Relaxed structures from a DFT study of an adlayer of SiF on Si-terminated HfSi(210) (axes b < c < a)

They can include metastable forms and reference structures, such as a clean host or a free molecule. Learned potentials proposed many of the starting structures, and made any amorphous part.

A slab (F8Hf24Si32), relaxed in rev-vdW-DF2 with the first 20 atoms held:
64
Lattice="11.48 0 0 -4.7718 9.3161 0 0 0 22.5" pbc="T T F"
Si 0.788 1.233 6
Si 4.815 4.577 6
Si -1.598 5.891 6
Si 2.429 9.235 6
Hf 9.566 1.217 6.156
Hf 3.223 2.393 6.156
Hf 7.18 5.875 6.156
Hf 0.837 7.051 6.156
Hf 6.514 2.595 6.669
Hf 0.172 3.771 6.669
Hf 4.129 7.253 6.669
Hf -2.214 8.428 6.669
Si 4.923 0.411 6.825
Si 8.95 3.754 6.825
Si 2.537 5.069 6.825
Si 6.564 8.412 6.825
Si 2.329 3.303 8.543
Si 7.395 4.618 8.543
Si -0.057 7.961 8.543
Si 5.009 9.276 8.543
Hf 0.78 1.081 8.708
Hf 4.682 4.621 8.729
Hf -1.649 5.774 8.744
Hf 2.287 9.259 8.729
Hf 1.634 6.009 9.248
Hf 6.789 7.135 9.247
Hf 4.029 1.326 9.3
Si 6.452 2.499 9.338
Hf 9.156 2.488 9.258
Si 0.071 3.804 9.331
Si 4.057 7.179 9.325
Si -2.308 8.407 9.414
Si -0.13 2.1 10.983
Si 4.993 3.33 11.13
Hf 7.427 4.522 11.223
Hf -0.119 7.971 11.2
Hf 5.004 9.187 11.202
Hf 2.247 3.368 11.308
Si -2.499 6.708 11.262
Si 2.597 8.015 11.319
Hf 4.361 5.902 11.622
Hf 6.688 1.257 11.669
Hf 1.499 0.116 11.752
Hf -0.756 4.66 11.76
Si 9.093 2.459 12.02
Si 1.6 5.955 12.013
Si 6.671 7.194 12.024
Si 3.99 1.104 12.113
Si 10.686 1.173 13.449
Si 1.046 2.596 13.504
Si 6.056 5.24 13.549
Si 7.269 3.115 13.599
Si 3.702 4.164 13.625
Si -0.426 6.405 13.695
Si -1.77 8.43 13.661
Si 5.061 2.241 13.952
F 10.111 0.665 14.866
F 8.101 3.083 14.983
F 3.156 4.794 15.008
F 6.382 5.837 15.012
F 0.46 6.541 15.043
F 1.509 2.615 15.06
F -1.507 9.013 15.147
F 5.135 1.556 15.402

A slab (F8Hf24Si32), relaxed in rev-vdW-DF2 with the first 20 atoms held:
64
Lattice="11.48 0 0 -4.7718 9.3161 0 0 0 22.5" pbc="T T F"
Si 0.788 1.233 6
Si 4.815 4.577 6
Si -1.598 5.891 6
Si 2.429 9.235 6
Hf 9.566 1.217 6.156
Hf 3.223 2.393 6.156
Hf 7.18 5.875 6.156
Hf 0.837 7.051 6.156
Hf 6.514 2.595 6.669
Hf 0.172 3.771 6.669
Hf 4.129 7.253 6.669
Hf -2.214 8.428 6.669
Si 4.923 0.411 6.825
Si 8.95 3.754 6.825
Si 2.537 5.069 6.825
Si 6.564 8.412 6.825
Si 2.329 3.303 8.543
Si 7.395 4.618 8.543
Si -0.057 7.961 8.543
Si 5.009 9.276 8.543
Hf 4.675 4.636 8.697
Hf -1.631 5.754 8.748
Hf 2.293 9.257 8.74
Hf 0.745 1.1 8.756
Hf 4.018 1.328 9.203
Hf 1.66 6.002 9.248
Si 6.466 2.496 9.303
Hf 9.181 2.475 9.255
Hf 6.78 7.161 9.268
Si 0.068 3.766 9.366
Si 4.092 7.154 9.39
Si -2.306 8.419 9.371
Si 4.91 3.287 10.966
Si 2.574 7.974 11.149
Si -0.189 2.04 11.194
Hf 2.213 3.279 11.225
Hf 7.296 4.514 11.238
Si -2.556 6.681 11.159
Hf -0.155 8.02 11.272
Hf 4.975 9.178 11.269
Hf 1.559 0.052 11.696
Hf 6.694 1.284 11.691
Hf -0.822 4.745 11.699
Hf 4.34 5.796 11.769
Si 3.962 1.262 11.969
Si 1.582 5.836 12.025
Si 6.701 7.177 12.048
Si 9.066 2.592 12.082
Si -1.818 7.833 13.347
Si 0.571 3.266 13.362
Si 5.998 3.718 13.444
Si 3.692 3.188 13.5
Si 8.314 0.516 13.616
Si 4.826 7.747 13.64
Si 1.146 8.69 13.62
Si 2.606 6.82 13.945
F 0.395 2.187 14.553
F -1.939 6.853 14.624
F 6.594 3.994 14.925
F 3.231 2.845 15.012
F 5.627 7.71 15.041
F 0.561 9.249 15.032
F 8.602 1.093 15.092
F 2.491 5.949 15.301

A slab (F10Hf24Si34), relaxed in rev-vdW-DF2 with the first 20 atoms held:
68
Lattice="11.48 0 0 -4.7718 9.3161 0 0 0 22.5" pbc="T T F"
Si 0.788 1.233 6
Si 4.815 4.577 6
Si -1.598 5.891 6
Si 2.429 9.235 6
Hf 9.566 1.217 6.156
Hf 3.223 2.393 6.156
Hf 7.18 5.875 6.156
Hf 0.837 7.051 6.156
Hf 6.514 2.595 6.669
Hf 0.172 3.771 6.669
Hf 4.129 7.253 6.669
Hf -2.214 8.428 6.669
Si 4.923 0.411 6.825
Si 8.95 3.754 6.825
Si 2.537 5.069 6.825
Si 6.564 8.412 6.825
Si 2.329 3.303 8.543
Si 7.395 4.618 8.543
Si -0.057 7.961 8.543
Si 5.009 9.276 8.543
Hf 0.727 1.11 8.736
Hf 4.68 4.636 8.692
Hf -1.622 5.748 8.712
Hf 2.296 9.256 8.741
Hf 4.019 1.341 9.223
Si 6.477 2.486 9.294
Hf 9.185 2.48 9.284
Hf 1.657 6 9.261
Hf 6.767 7.157 9.261
Si -2.322 8.461 9.329
Si 0.073 3.778 9.383
Si 4.08 7.158 9.376
Si 4.959 3.305 10.969
Si -2.552 6.754 10.987
Si 2.578 7.951 11.141
Si -0.121 2.068 11.154
Hf 2.248 3.298 11.208
Hf 7.344 4.514 11.294
Hf -0.177 8.053 11.313
Hf 5.015 9.169 11.299
Hf 6.726 1.247 11.647
Hf 1.592 0.013 11.729
Hf -0.899 4.774 11.726
Hf 4.266 5.788 11.726
Si 3.966 1.305 12.03
Si 6.664 7.117 12.02
Si 9.105 2.505 12.083
Si 1.538 5.784 12.059
Si 3.932 3.331 13.479
Si 6.286 3.423 13.5
Si 8.183 5.894 13.503
Si -1.343 7.177 13.485
Si 8.308 0.457 13.592
Si 4.776 7.647 13.626
Si 1.172 8.772 13.607
Si 0.523 1.18 13.86
Si -0.634 3.26 13.882
Si 2.526 6.825 13.945
F 3.087 3.091 14.841
F 5.401 0.129 14.975
F 6.837 3.189 14.998
F 7.676 5.73 15.023
F -0.811 7.12 15.024
F 8.615 0.946 15.094
F 5.515 7.626 15.057
F -1.258 3.58 15.335
F 2.441 6.015 15.332
F 0.529 0.618 15.371

A slab (F10Hf24Si34), relaxed in rev-vdW-DF2 with the first 20 atoms held:
68
Lattice="11.48 0 0 -4.7718 9.3161 0 0 0 22.5" pbc="T T F"
Si 0.788 1.233 6
Si 4.815 4.577 6
Si -1.598 5.891 6
Si 2.429 9.235 6
Hf 9.566 1.217 6.156
Hf 3.223 2.393 6.156
Hf 7.18 5.875 6.156
Hf 0.837 7.051 6.156
Hf 6.514 2.595 6.669
Hf 0.172 3.771 6.669
Hf 4.129 7.253 6.669
Hf -2.214 8.428 6.669
Si 4.923 0.411 6.825
Si 8.95 3.754 6.825
Si 2.537 5.069 6.825
Si 6.564 8.412 6.825
Si 2.329 3.303 8.543
Si 7.395 4.618 8.543
Si -0.057 7.961 8.543
Si 5.009 9.276 8.543
Hf 0.733 1.102 8.713
Hf 4.679 4.635 8.695
Hf -1.638 5.75 8.718
Hf 2.289 9.265 8.745
Hf 9.184 2.488 9.249
Hf 1.646 6 9.225
Hf 6.81 7.14 9.243
Hf 4.016 1.316 9.26
Si 6.473 2.479 9.315
Si 0.067 3.792 9.343
Si -2.306 8.431 9.317
Si 4.093 7.161 9.352
Si 4.964 3.295 10.972
Si -0.158 2.095 11.078
Si -2.548 6.761 11.068
Si 2.585 7.946 11.099
Hf 2.23 3.339 11.253
Hf 7.357 4.491 11.271
Hf 5.005 9.135 11.37
Hf -0.139 7.988 11.528
Hf 1.526 0.09 11.571
Hf 6.689 1.248 11.693
Hf -0.826 4.753 11.707
Hf 4.33 5.8 11.666
Si 9.106 2.519 12.036
Si 1.636 5.86 12.004
Si 6.697 7.146 12.036
Si 3.933 1.289 12.069
Si 4.03 3.407 13.474
Si 6.39 3.399 13.531
Si 8.42 0.507 13.595
Si 8.012 5.796 13.58
Si 0.109 0.882 13.654
Si 3.842 7.368 13.723
Si 1.572 8.522 13.658
Si -1.999 8.678 13.698
Si -0.618 3.147 13.834
Si -1.116 6.494 13.765
F 3.139 3.321 14.82
F 6.923 3.21 15.042
F -0.044 0.103 15.063
F 3.081 0.1 15.096
F 8.659 1.014 15.102
F 7.383 5.882 15.063
F -0.385 6.266 15.188
F 4.416 7.197 15.224
F 1.051 8.809 15.16
F -1.218 3.471 15.296

A slab (F10Hf24Si34), relaxed in rev-vdW-DF2 with the first 20 atoms held:
68
Lattice="11.48 0 0 -4.7718 9.3161 0 0 0 22.5" pbc="T T F"
Si 0.788 1.233 6
Si 4.815 4.577 6
Si -1.598 5.891 6
Si 2.429 9.235 6
Hf 9.566 1.217 6.156
Hf 3.223 2.393 6.156
Hf 7.18 5.875 6.156
Hf 0.837 7.051 6.156
Hf 6.514 2.595 6.669
Hf 0.172 3.771 6.669
Hf 4.129 7.253 6.669
Hf -2.214 8.428 6.669
Si 4.923 0.411 6.825
Si 8.95 3.754 6.825
Si 2.537 5.069 6.825
Si 6.564 8.412 6.825
Si 2.329 3.303 8.543
Si 7.395 4.618 8.543
Si -0.057 7.961 8.543
Si 5.009 9.276 8.543
Hf 0.736 1.123 8.747
Hf -1.645 5.758 8.735
Hf 2.3 9.276 8.711
Hf 4.686 4.598 8.761
Hf 4.051 1.353 9.219
Hf 1.636 5.993 9.166
Hf 6.804 7.152 9.233
Hf 9.183 2.494 9.259
Si -2.315 8.465 9.323
Si 6.481 2.511 9.388
Si 0.073 3.761 9.395
Si 4.111 7.137 9.363
Si 2.537 7.942 11.017
Si -2.573 6.801 11.081
Hf 2.266 3.327 11.234
Si 5.002 3.284 11.186
Hf 4.949 9.203 11.204
Si -0.145 2.063 11.294
Hf 7.407 4.554 11.327
Hf -0.189 8.015 11.309
Hf 1.618 0.103 11.677
Hf 6.773 1.142 11.747
Hf -0.841 4.797 11.72
Si 1.635 5.883 11.792
Hf 4.331 5.911 11.861
Si 3.985 1.275 12.038
Si 6.682 7.286 12.019
Si 9.093 2.512 12.057
Si 3.657 8.536 13.452
Si 0.784 3.811 13.567
Si -2.781 5.513 13.616
Si 3.198 4.172 13.687
Si 6.034 4.793 13.714
Si 0.103 6.436 13.713
Si 1.145 8.691 13.652
Si -3.078 7.87 13.854
Si 6.676 2.555 13.962
Si 2.53 6.42 14.209
F 0.426 2.823 14.784
F 3.672 3.254 14.942
F 4.239 9.02 14.881
F 8.879 4.706 15.01
F 6.076 5.695 15.068
F 0.698 9.241 15.106
F -0.496 6.563 15.227
F 7.46 2.289 15.334
F -3.624 8.263 15.316
F 2.774 6.591 15.798

A slab (F12Hf24Si36), relaxed in rev-vdW-DF2 with the first 20 atoms held:
72
Lattice="11.48 0 0 -4.7718 9.3161 0 0 0 22.5" pbc="T T F"
Si 0.788 1.233 6
Si 4.815 4.577 6
Si -1.598 5.891 6
Si 2.429 9.235 6
Hf 9.566 1.217 6.156
Hf 3.223 2.393 6.156
Hf 7.18 5.875 6.156
Hf 0.837 7.051 6.156
Hf 6.514 2.595 6.669
Hf 0.172 3.771 6.669
Hf 4.129 7.253 6.669
Hf -2.214 8.428 6.669
Si 4.923 0.411 6.825
Si 8.95 3.754 6.825
Si 2.537 5.069 6.825
Si 6.564 8.412 6.825
Si 2.329 3.303 8.543
Si 7.395 4.618 8.543
Si -0.057 7.961 8.543
Si 5.009 9.276 8.543
Hf 0.757 1.084 8.711
Hf 4.675 4.638 8.716
Hf -1.629 5.742 8.711
Hf 2.289 9.296 8.715
Hf 9.173 2.478 9.249
Hf 6.787 7.136 9.249
Hf 4.019 1.333 9.254
Si 6.457 2.508 9.323
Si 0.074 3.771 9.321
Hf 1.633 5.99 9.253
Si 4.071 7.166 9.323
Si -2.312 8.429 9.322
Si -0.117 2.066 11.047
Si -2.503 6.724 11.047
Si 4.966 3.352 11.057
Si 2.58 8.01 11.056
Hf 2.237 3.376 11.371
Hf 7.42 4.493 11.387
Hf -0.149 8.035 11.371
Hf 5.034 9.152 11.388
Hf 1.603 0.034 11.689
Hf 6.706 1.273 11.691
Hf -0.783 4.691 11.686
Hf 4.32 5.932 11.691
Si 4.008 1.248 11.981
Si 9.109 2.505 11.977
Si 1.621 5.906 11.98
Si 6.723 7.162 11.976
Si 8.493 0.642 13.571
Si -0.19 0.769 13.618
Si 2.157 1.848 13.566
Si 3.865 4.048 13.613
Si 6.105 5.296 13.57
Si -2.577 5.422 13.616
Si -0.236 6.506 13.564
Si 1.482 8.703 13.613
Si 5.968 2.785 13.75
Si 0.013 3.204 13.744
Si -2.378 7.86 13.745
Si 3.588 7.445 13.752
F 11.288 0.015 15.049
F 3.243 4.49 15.039
F 8.905 4.662 15.044
F 0.857 9.145 15.038
F 8.666 1.161 15.083
F 2.645 1.691 15.089
F 6.28 5.815 15.082
F 0.255 6.35 15.086
F 6.411 2.66 15.293
F 0.186 3.644 15.283
F 4.017 7.309 15.298
F -2.195 8.3 15.284

A slab (F12Hf24Si36), relaxed in rev-vdW-DF2 with the first 20 atoms held:
72
Lattice="11.48 0 0 -4.7718 9.3161 0 0 0 22.5" pbc="T T F"
Si 0.788 1.233 6
Si 4.815 4.577 6
Si -1.598 5.891 6
Si 2.429 9.235 6
Hf 9.566 1.217 6.156
Hf 3.223 2.393 6.156
Hf 7.18 5.875 6.156
Hf 0.837 7.051 6.156
Hf 6.514 2.595 6.669
Hf 0.172 3.771 6.669
Hf 4.129 7.253 6.669
Hf -2.214 8.428 6.669
Si 4.923 0.411 6.825
Si 8.95 3.754 6.825
Si 2.537 5.069 6.825
Si 6.564 8.412 6.825
Si 2.329 3.303 8.543
Si 7.395 4.618 8.543
Si -0.057 7.961 8.543
Si 5.009 9.276 8.543
Hf 0.739 1.091 8.716
Hf 4.677 4.613 8.737
Hf -1.642 5.755 8.722
Hf 2.292 9.277 8.705
Hf 1.638 5.991 9.219
Hf 6.801 7.139 9.236
Hf 4.035 1.343 9.276
Si 6.456 2.52 9.319
Hf 9.167 2.503 9.269
Si 0.074 3.783 9.33
Si 4.084 7.15 9.329
Si -2.306 8.455 9.329
Si -0.173 2.066 11.039
Si -2.505 6.776 11.04
Si 2.57 7.948 11.04
Si 4.945 3.275 11.157
Hf 2.183 3.35 11.265
Hf -0.125 8.072 11.34
Hf 4.979 9.095 11.339
Hf 6.764 1.188 11.539
Hf 7.394 4.519 11.494
Hf 1.563 0.111 11.671
Hf -0.867 4.712 11.679
Hf 4.349 5.874 11.675
Si 1.599 5.898 11.947
Si 6.753 7.142 12.009
Si 9.128 2.413 12.078
Si 4.006 1.254 12.209
Si 1.423 2.063 13.542
Si -0.322 6.506 13.54
Si 10.971 0.539 13.559
Si 3.241 4.238 13.636
Si -2.743 5.795 13.594
Si 3.903 7.674 13.639
Si 1.875 8.837 13.59
Si 6.909 2.676 13.678
Si 5.705 4.805 13.688
Si -2.067 8.184 13.677
Si -0.667 3.176 13.828
Si 4.595 2.408 14.291
F 2.567 4.947 14.927
F 7.833 2.569 14.999
F 0.189 6.325 15.049
F 1.18 9.063 15.032
F 11.098 0.095 15.105
F 1.954 1.915 15.071
F 8.586 5.313 15.126
F 5.903 5.325 15.195
F 4.43 7.563 15.155
F -1.789 8.709 15.176
F -1.022 3.356 15.378
F 4.574 1.959 15.823

A slab (F12Hf24Si36), relaxed in rev-vdW-DF2 with the first 20 atoms held:
72
Lattice="11.48 0 0 -4.7718 9.3161 0 0 0 22.5" pbc="T T F"
Si 0.788 1.233 6
Si 4.815 4.577 6
Si -1.598 5.891 6
Si 2.429 9.235 6
Hf 9.566 1.217 6.156
Hf 3.223 2.393 6.156
Hf 7.18 5.875 6.156
Hf 0.837 7.051 6.156
Hf 6.514 2.595 6.669
Hf 0.172 3.771 6.669
Hf 4.129 7.253 6.669
Hf -2.214 8.428 6.669
Si 4.923 0.411 6.825
Si 8.95 3.754 6.825
Si 2.537 5.069 6.825
Si 6.564 8.412 6.825
Si 2.329 3.303 8.543
Si 7.395 4.618 8.543
Si -0.057 7.961 8.543
Si 5.009 9.276 8.543
Hf 0.753 1.094 8.717
Hf 4.678 4.6 8.71
Hf -1.64 5.756 8.717
Hf 2.283 9.289 8.734
Hf 1.643 6.008 9.216
Hf 4.03 1.326 9.296
Hf 9.16 2.494 9.283
Si 0.079 3.784 9.317
Hf 6.793 7.144 9.252
Si 4.077 7.164 9.316
Si -2.309 8.442 9.344
Si 6.459 2.498 9.367
Si -0.16 2.085 11.034
Si 4.946 3.311 11.113
Si -2.573 6.735 11.063
Si 2.548 7.952 11.057
Hf 2.201 3.391 11.244
Hf 7.351 4.506 11.253
Hf 4.964 9.146 11.422
Hf -0.221 7.929 11.505
Hf -0.856 4.711 11.632
Hf 4.291 5.838 11.585
Hf 1.547 0.11 11.678
Hf 6.721 1.199 11.766
Si 9.095 2.509 12.046
Si 1.567 5.893 11.97
Si 6.675 7.127 12.025
Si 3.983 1.23 12.15
Si 1.54 2.197 13.535
Si 11.145 0.642 13.582
Si 7.027 3.259 13.604
Si 3.423 4.306 13.608
Si 7.93 5.816 13.622
Si 1.436 8.28 13.61
Si 8.252 0.245 13.674
Si -1.139 6.227 13.738
Si 3.915 7.215 13.725
Si -2.079 8.373 13.73
Si -0.701 3.18 13.802
Si 4.867 2.455 14.085
F 2.651 4.82 14.946
F 7.788 3.252 15.035
F 11.229 0.004 15.06
F 2.022 2.053 15.076
F 7.222 5.937 15.068
F 8.507 0.72 15.189
F -0.446 6.059 15.183
F 4.516 7.057 15.21
F 1.021 8.374 15.166
F -1.844 8.856 15.241
F -1.08 3.356 15.35
F 4.878 1.681 15.487

A slab (F13Hf24Si37), relaxed in rev-vdW-DF2 with the first 20 atoms held:
74
Lattice="11.48 0 0 -4.7718 9.3161 0 0 0 22.5" pbc="T T F"
Si 0.788 1.233 6
Si 4.815 4.577 6
Si -1.598 5.891 6
Si 2.429 9.235 6
Hf 9.566 1.217 6.156
Hf 3.223 2.393 6.156
Hf 7.18 5.875 6.156
Hf 0.837 7.051 6.156
Hf 6.514 2.595 6.669
Hf 0.172 3.771 6.669
Hf 4.129 7.253 6.669
Hf -2.214 8.428 6.669
Si 4.923 0.411 6.825
Si 8.95 3.754 6.825
Si 2.537 5.069 6.825
Si 6.564 8.412 6.825
Si 2.329 3.303 8.543
Si 7.395 4.618 8.543
Si -0.057 7.961 8.543
Si 5.009 9.276 8.543
Hf 0.747 1.098 8.705
Hf 4.679 4.606 8.732
Hf -1.637 5.756 8.724
Hf 2.302 9.289 8.727
Hf 1.63 5.992 9.238
Hf 4.036 1.329 9.3
Hf 9.161 2.485 9.283
Si 0.071 3.777 9.336
Si 4.078 7.147 9.311
Hf 6.78 7.138 9.254
Si -2.316 8.447 9.309
Si 6.463 2.512 9.356
Si -0.173 2.062 11.038
Si -2.514 6.782 11.038
Si 2.564 7.951 11.037
Hf 2.202 3.317 11.237
Si 4.955 3.289 11.155
Hf -0.147 8.071 11.326
Hf 4.996 9.077 11.299
Hf 7.404 4.545 11.458
Hf 1.574 0.113 11.642
Hf 6.794 1.221 11.686
Hf -0.846 4.728 11.71
Hf 4.295 5.884 11.671
Si 1.588 5.84 11.938
Si 6.722 7.138 12.009
Si 9.141 2.505 12.072
Si 3.993 1.255 12.222
Si 11.171 0.424 13.537
Si 1.428 2.107 13.517
Si -0.236 6.518 13.543
Si 8.55 0.488 13.568
Si 3.21 4.189 13.601
Si -2.691 5.802 13.613
Si 1.493 8.6 13.554
Si 6.853 2.956 13.69
Si 5.683 5.015 13.662
Si 3.497 7.278 13.732
Si -2.148 8.162 13.661
Si -0.719 3.096 13.867
Si 4.61 2.436 14.283
F 2.445 4.865 14.871
F 1.955 1.915 15.046
F 6.5 9.013 14.976
F 0.968 9.069 15.011
F 7.698 3.009 15.062
F 5.945 5.572 15.143
F 0.143 6.33 15.095
F 8.661 0.686 15.16
F 8.677 5.394 15.166
F -1.845 8.69 15.153
F 3.879 7.178 15.291
F -1.078 3.257 15.415
F 4.6 2.007 15.819

A slab (F13Hf24Si37), relaxed in rev-vdW-DF2 with the first 20 atoms held:
74
Lattice="11.48 0 0 -4.7718 9.3161 0 0 0 22.5" pbc="T T F"
Si 0.788 1.233 6
Si 4.815 4.577 6
Si -1.598 5.891 6
Si 2.429 9.235 6
Hf 9.566 1.217 6.156
Hf 3.223 2.393 6.156
Hf 7.18 5.875 6.156
Hf 0.837 7.051 6.156
Hf 6.514 2.595 6.669
Hf 0.172 3.771 6.669
Hf 4.129 7.253 6.669
Hf -2.214 8.428 6.669
Si 4.923 0.411 6.825
Si 8.95 3.754 6.825
Si 2.537 5.069 6.825
Si 6.564 8.412 6.825
Si 2.329 3.303 8.543
Si 7.395 4.618 8.543
Si -0.057 7.961 8.543
Si 5.009 9.276 8.543
Hf 0.744 1.102 8.714
Hf 4.678 4.604 8.738
Hf -1.637 5.76 8.741
Hf 2.3 9.291 8.721
Hf 9.163 2.484 9.215
Hf 1.63 5.992 9.231
Hf 4.042 1.329 9.293
Si 0.075 3.784 9.348
Hf 6.785 7.135 9.257
Si 4.072 7.156 9.311
Si -2.314 8.44 9.328
Si 6.465 2.51 9.368
Si -0.185 2.069 11.045
Si 2.557 7.958 11.03
Si -2.499 6.768 11.067
Hf 2.212 3.325 11.225
Si 4.968 3.291 11.169
Hf -0.148 8.063 11.316
Hf 4.966 9.128 11.299
Hf 7.413 4.558 11.447
Hf 1.552 0.116 11.647
Hf 6.824 1.209 11.718
Hf 4.297 5.905 11.674
Hf -0.807 4.687 11.799
Si 9.122 2.543 11.922
Si 1.599 5.862 11.95
Si 6.699 7.164 11.996
Si 3.979 1.254 12.224
Si 1.201 2.305 13.448
Si 11.214 0.31 13.596
Si 3.249 4.216 13.588
Si 5.759 5.104 13.648
Si -0.133 6.535 13.587
Si 1.514 8.616 13.586
Si 8.835 0.895 13.733
Si 6.815 2.966 13.719
Si -2.569 5.815 13.662
Si 3.467 7.31 13.725
Si -2.157 8.181 13.674
Si -1.066 2.816 14.05
Si 4.567 2.42 14.273
F 2.509 4.917 14.863
F 1.806 2.111 14.959
F 6.598 8.91 15.034
F 0.966 9.127 15.018
F 7.646 3.034 15.115
F 6.011 5.644 15.136
F -1.823 8.765 15.137
F -2.75 5.384 15.201
F 0.188 6.364 15.155
F 3.955 7.219 15.249
F 8.493 0.522 15.272
F -1.066 3.253 15.591
F 4.481 1.981 15.804

A slab (F13Hf24Si37), relaxed in rev-vdW-DF2 with the first 20 atoms held:
74
Lattice="11.48 0 0 -4.7718 9.3161 0 0 0 22.5" pbc="T T F"
Si 0.788 1.233 6
Si 4.815 4.577 6
Si -1.598 5.891 6
Si 2.429 9.235 6
Hf 9.566 1.217 6.156
Hf 3.223 2.393 6.156
Hf 7.18 5.875 6.156
Hf 0.837 7.051 6.156
Hf 6.514 2.595 6.669
Hf 0.172 3.771 6.669
Hf 4.129 7.253 6.669
Hf -2.214 8.428 6.669
Si 4.923 0.411 6.825
Si 8.95 3.754 6.825
Si 2.537 5.069 6.825
Si 6.564 8.412 6.825
Si 2.329 3.303 8.543
Si 7.395 4.618 8.543
Si -0.057 7.961 8.543
Si 5.009 9.276 8.543
Hf 0.758 1.097 8.718
Hf 4.683 4.618 8.715
Hf -1.658 5.768 8.736
Hf 2.296 9.279 8.744
Hf 4.02 1.325 9.22
Hf 9.166 2.477 9.23
Si 6.467 2.506 9.347
Si 0.061 3.781 9.31
Hf 1.631 5.994 9.259
Si 4.08 7.164 9.33
Hf 6.795 7.16 9.296
Si -2.307 8.438 9.365
Si -0.17 2.08 11.027
Si 4.931 3.299 11.051
Si 2.613 7.988 11.075
Hf 7.349 4.507 11.226
Si -2.55 6.764 11.161
Hf 2.188 3.34 11.288
Hf 5.048 9.142 11.32
Hf -0.11 7.996 11.417
Hf 4.356 5.851 11.65
Hf 1.619 0.17 11.717
Hf -0.823 4.689 11.678
Hf 6.691 1.258 11.791
Si 4.049 1.238 11.933
Si 9.049 2.527 11.949
Si 1.601 5.894 11.996
Si 6.702 7.148 12.219
Si 5.928 4.309 13.455
Si 8.582 0.717 13.585
Si -0.237 0.843 13.587
Si 3.447 4.267 13.595
Si 8.676 4.823 13.594
Si -0.581 6.342 13.645
Si 1.811 8.482 13.643
Si 2.54 1.993 13.72
Si -0.174 3.187 13.726
Si 3.98 7.447 13.676
Si -1.723 8.435 13.702
Si 5.046 2.155 14.03
Si -3.487 6.945 14.265
F 8.81 3.822 14.874
F 11.316 0.116 15.028
F 2.951 4.796 15.035
F 6.119 4.907 14.969
F 8.635 1.1 15.147
F -0.006 6.226 15.136
F 4.633 7.369 15.146
F -1.188 9.097 15.088
F 1.342 8.587 15.179
F 2.052 1.923 15.262
F 0.035 3.629 15.252
F 5.375 1.875 15.572
F 7.582 7.154 15.791

A slab (F13Hf24Si37), relaxed in rev-vdW-DF2 with the first 20 atoms held:
74
Lattice="11.48 0 0 -4.7718 9.3161 0 0 0 22.5" pbc="T T F"
Si 0.788 1.233 6
Si 4.815 4.577 6
Si -1.598 5.891 6
Si 2.429 9.235 6
Hf 9.566 1.217 6.156
Hf 3.223 2.393 6.156
Hf 7.18 5.875 6.156
Hf 0.837 7.051 6.156
Hf 6.514 2.595 6.669
Hf 0.172 3.771 6.669
Hf 4.129 7.253 6.669
Hf -2.214 8.428 6.669
Si 4.923 0.411 6.825
Si 8.95 3.754 6.825
Si 2.537 5.069 6.825
Si 6.564 8.412 6.825
Si 2.329 3.303 8.543
Si 7.395 4.618 8.543
Si -0.057 7.961 8.543
Si 5.009 9.276 8.543
Hf 0.739 1.089 8.703
Hf 4.68 4.619 8.736
Hf -1.656 5.767 8.731
Hf 2.299 9.273 8.698
Hf 1.626 5.985 9.241
Hf 4.027 1.325 9.309
Si 6.456 2.531 9.304
Hf 9.177 2.49 9.268
Si 0.07 3.785 9.319
Hf 6.792 7.146 9.271
Si 4.07 7.151 9.325
Si -2.315 8.46 9.357
Si -0.134 2.066 11.035
Si 2.579 7.941 11.047
Si 4.962 3.288 11.142
Si -2.521 6.773 11.104
Hf 2.194 3.331 11.316
Hf -0.098 8.08 11.281
Hf 4.923 9.15 11.252
Hf 7.42 4.458 11.45
Hf 6.775 1.183 11.495
Hf -0.851 4.726 11.681
Hf 4.32 5.85 11.667
Hf 1.563 0.081 11.763
Si 1.585 5.914 11.965
Si 6.626 7.164 12.023
Si 9.179 2.411 12.058
Si 4.05 1.277 12.186
Si 10.665 0.818 13.502
Si -0.296 6.489 13.544
Si 1.435 1.902 13.635
Si 6.944 2.608 13.646
Si 5.738 4.741 13.634
Si 4.034 7.601 13.617
Si -1.447 8.611 13.613
Si 2.156 8.965 13.61
Si 3.291 4.228 13.66
Si -2.647 5.41 13.67
Si -0.308 3.39 13.827
Si -3.526 7.546 13.931
Si 4.642 2.425 14.34
F 2.617 4.944 14.95
F 7.884 2.47 14.954
F 0.282 6.421 15.04
F 10.266 0.724 15.064
F 6.062 5.28 15.122
F 4.634 7.493 15.106
F -1.064 9.088 15.104
F 1.577 9.197 15.101
F 1.964 1.74 15.161
F 8.879 4.856 15.185
F -0.387 3.637 15.409
F 7.378 7.983 15.358
F 4.687 2.159 15.916
